Relaxed structures from a DFT study of CCC adsorbed on Ru/Si-terminated CsCl-type RuSi(110)

They can include metastable forms and reference structures, such as a clean host or a free molecule. Learned potentials proposed many of the starting structures, and made any amorphous part.

A slab (C3Ru32Si32), relaxed in rev-vdW-DF2 with the first 32 atoms held:
67
Lattice="10.1525 0 0 -3.3842 9.5719 0 0 0 20" pbc="T T F"
Ru 0.846 1.196 6
Si 3.384 1.196 6
Ru 5.922 1.196 6
Si 8.46 1.196 6
Si 0 3.59 6
Ru 2.538 3.59 6
Si 5.076 3.59 6
Ru 7.614 3.59 6
Ru -0.846 5.982 6
Si 1.692 5.982 6
Ru 4.23 5.982 6
Si 6.768 5.982 6
Si -1.692 8.375 6
Ru 0.846 8.375 6
Si 3.384 8.375 6
Ru 5.922 8.375 6
Si 0 0 8.072
Ru 2.538 0 8.072
Si 5.076 0 8.072
Ru 7.614 0 8.072
Ru -0.846 2.393 8.072
Si 1.692 2.393 8.072
Ru 4.23 2.393 8.072
Si 6.768 2.393 8.072
Si -1.692 4.786 8.072
Ru 0.846 4.786 8.072
Si 3.384 4.786 8.072
Ru 5.922 4.786 8.072
Ru -2.538 7.179 8.072
Si 0 7.179 8.072
Ru 2.538 7.179 8.072
Si 5.076 7.179 8.072
Ru 7.654 3.561 10.044
Ru 0.853 1.191 10.089
Ru 5.883 1.206 10.091
Ru 2.566 3.588 10.137
Si 5.071 3.56 10.142
Ru -0.869 6.017 10.091
Si 6.794 5.997 10.142
Ru 5.933 8.35 10.137
Ru 0.808 8.402 10.089
Si 3.376 1.198 10.203
Si 8.474 1.202 10.157
Si -0.001 3.575 10.157
Si 1.662 6.016 10.158
Ru 4.242 5.974 10.191
Si -1.696 8.383 10.203
Si 3.342 8.392 10.158
Ru 7.599 0.045 12.092
Ru -0.793 2.355 12.133
Ru 6.143 4.63 12.052
Ru 0.798 4.786 12.092
Ru 2.431 7.254 12.119
Ru 2.498 0.028 12.153
Ru 4.351 2.445 12.219
Ru 7.605 7.048 12.22
Si 5.069 0.074 12.295
Si 6.879 2.343 12.277
Si 1.731 2.432 12.258
Si -1.608 4.698 12.277
Si 3.149 4.905 12.279
Si -0.073 7.161 12.294
Si 4.884 7.361 12.28
Si 6.745 9.522 12.257
C 4.494 4.224 13.46
C 5.975 6.32 13.46
C 5.251 5.26 13.892

A slab (C3Ru32Si32), relaxed in rev-vdW-DF2 with the first 32 atoms held:
67
Lattice="10.1525 0 0 -3.3842 9.5719 0 0 0 20" pbc="T T F"
Ru 0.846 1.196 6
Si 3.384 1.196 6
Ru 5.922 1.196 6
Si 8.46 1.196 6
Si 0 3.59 6
Ru 2.538 3.59 6
Si 5.076 3.59 6
Ru 7.614 3.59 6
Ru -0.846 5.982 6
Si 1.692 5.982 6
Ru 4.23 5.982 6
Si 6.768 5.982 6
Si -1.692 8.375 6
Ru 0.846 8.375 6
Si 3.384 8.375 6
Ru 5.922 8.375 6
Si 0 0 8.072
Ru 2.538 0 8.072
Si 5.076 0 8.072
Ru 7.614 0 8.072
Ru -0.846 2.393 8.072
Si 1.692 2.393 8.072
Ru 4.23 2.393 8.072
Si 6.768 2.393 8.072
Si -1.692 4.786 8.072
Ru 0.846 4.786 8.072
Si 3.384 4.786 8.072
Ru 5.922 4.786 8.072
Ru -2.538 7.179 8.072
Si 0 7.179 8.072
Ru 2.538 7.179 8.072
Si 5.076 7.179 8.072
Ru 0.824 1.22 10.066
Si 3.384 1.196 10.138
Ru 5.944 1.173 10.066
Ru 7.643 3.577 10.066
Si 6.769 5.982 10.138
Ru 5.893 8.388 10.066
Si 8.46 1.197 10.163
Si 0.007 3.599 10.202
Ru 2.544 3.599 10.15
Si 5.13 3.552 10.163
Ru -0.839 5.991 10.151
Si 1.693 5.982 10.177
Ru 4.224 5.974 10.15
Si -1.746 8.414 10.162
Ru 0.84 8.366 10.151
Si 3.377 8.366 10.202
Ru 7.62 0.009 12.127
Ru 2.479 0.119 12.096
Ru 4.289 2.274 12.096
Ru 9.3 2.384 12.127
Ru 6.055 4.77 12.097
Ru 7.483 7.195 12.096
Si 10.137 0.011 12.243
Si 6.783 2.382 12.243
Ru 0.901 4.862 12.206
Ru 2.485 7.101 12.207
Si 1.696 2.469 12.28
Si 3.721 4.548 12.276
Si -1.621 4.816 12.28
Si 5.006 7.15 12.279
Si -0.336 7.417 12.275
Si 1.688 9.495 12.28
C 2.671 5.29 13.519
C 0.715 6.673 13.516
C 1.692 5.982 14.089
